Relaxed crystal structures

Li5Fe4O9 (C2/m), relaxed in r2SCAN+U:
{"group": "I2/m", "cell": {"a": 12.805, "b": 2.926, "c": 8.761, "beta": 91.11}, "sites": [["Li", "4i", 0.0976, 0.5, 0.954], ["Li", "4i", 0.0522, 0, 0.2078], ["Li", "2d", 0.5, 0, 0], ["Fe", "4i", 0.3436, 0.5, 0.8258], ["Fe", "4i", 0.2786, 0, 0.1095], ["O", "2a", 0, 0, 0], ["O", "4i", 0.2354, 0, 0.881], ["O", "4i", 0.4361, 0, 0.7817], ["O", "4i", 0.1776, 0.5, 0.165], ["O", "4i", 0.3799, 0.5, 0.0546]]}

Na5Fe4O9 (C2/m), relaxed in r2SCAN+U:
{"group": "I2/m", "cell": {"a": 13.985, "b": 2.984, "c": 9.361, "beta": 90.14}, "sites": [["Na", "4i", 0.114, 0.5, 0.9473], ["Na", "4i", 0.0509, 0, 0.2238], ["Na", "2d", 0.5, 0, 0], ["Fe", "4i", 0.333, 0.5, 0.8342], ["Fe", "4i", 0.2769, 0, 0.1159], ["O", "2a", 0, 0, 0], ["O", "4i", 0.2367, 0, 0.8805], ["O", "4i", 0.4193, 0, 0.7921], ["O", "4i", 0.1851, 0.5, 0.1735], ["O", "4i", 0.3643, 0.5, 0.0516]]}

Li3Fe2O5 (P-1), relaxed in r2SCAN+U:
{"group": "P-1", "cell": {"a": 5.079, "b": 5.872, "c": 6.462, "alpha": 77.13, "beta": 104.23, "gamma": 107.51}, "sites": [["Li", "2i", 0.2998, 0.288, 0.0986], ["Li", "2i", 0.1111, 0.1006, 0.7159], ["Li", "2i", 0.3342, 0.8039, 0.0963], ["Fe", "1h", 0.5, 0.5, 0.5], ["Fe", "1f", 0.5, 0, 0.5], ["Fe", "2i", 0.1008, 0.599, 0.7197], ["O", "1a", 0, 0, 0], ["O", "1c", 0, 0.5, 0], ["O", "2i", 0.7772, 0.7754, 0.5919], ["O", "2i", 0.6062, 0.5842, 0.2281], ["O", "2i", 0.7993, 0.3016, 0.5961], ["O", "2i", 0.6124, 0.1052, 0.2178]]}

K2Fe2O5 (C2/m), relaxed in r2SCAN+U:
{"group": "C2/m", "cell": {"a": 10.525, "b": 3.405, "c": 6.999, "beta": 94.02}, "sites": [["K", "4i", 0.3961, 0, 0.1537], ["Fe", "4i", 0.1523, 0, 0.3872], ["O", "2c", 0, 0, 0.5], ["O", "4i", 0.1, 0, 0.1532], ["O", "4i", 0.2591, 0, 0.6289]]}

SrFe2O4 (P21/m), relaxed in r2SCAN+U:
{"group": "P2_1/m", "cell": {"a": 5.22, "b": 6.005, "c": 6.095, "beta": 105.85}, "sites": [["Sr", "2e", 0.7013, 0.25, 0.4966], ["Fe", "2a", 0, 0, 0], ["Fe", "2e", 0.4891, 0.25, 0.9717], ["O", "4f", 0.3968, 0.0028, 0.1952], ["O", "2e", 0.8795, 0.25, 0.1686], ["O", "2e", 0.8947, 0.75, 0.1868]]}

NaMnFeO3 (P3m1), relaxed in r2SCAN+U:
{"group": "P3m1", "cell": {"a": 3.08, "c": 7.955}, "sites": [["Na", "1a", 0, 0, 0], ["O", "1b", "1/3", "2/3", 0.211], ["Fe", "1c", "2/3", "1/3", 0.3375], ["O", "1a", 0, 0, 0.479], ["Mn", "1b", "1/3", "2/3", 0.6844], ["O", "1c", "2/3", "1/3", 0.8107]]}

Li3Fe2O5 (P1), relaxed in r2SCAN+U:
{"group": "P1", "cell": {"a": 5.091, "b": 5.858, "c": 6.461, "alpha": 102.83, "beta": 84.02, "gamma": 72.56}, "sites": [["Li", "1a", 0.7, 0.35, 0.1], ["Li", "1a", 0.3046, 0.6806, 0.9024], ["Li", "1a", 0.1055, 0.0624, 0.2823], ["Li", "1a", 0.886, 0.9559, 0.7136], ["Li", "1a", 0.3337, 0.1548, 0.8933], ["Li", "1a", 0.6562, 0.8601, 0.0962], ["Fe", "1a", 0.4814, 0.773, 0.5035], ["Fe", "1a", 0.9033, 0.4672, 0.7164], ["Fe", "1a", 0.0966, 0.5702, 0.275], ["Fe", "1a", 0.517, 0.2506, 0.4882], ["O", "1a", -0.0002, 0.0187, -0.0039], ["O", "1a", 0.3794, 0.7106, 0.2133], ["O", "1a", 0.783, 0.415, 0.4101], ["O", "1a", 0.2272, 0.126, 0.5928], ["O", "1a", 0.6087, 0.7932, 0.7852], ["O", "1a", 0.0011, 0.4932, -0.0041], ["O", "1a", 0.3981, 0.2279, 0.2256], ["O", "1a", 0.7841, 0.8966, 0.3889], ["O", "1a", 0.1973, 0.6032, 0.5873], ["O", "1a", 0.6173, 0.2987, 0.7566]]}
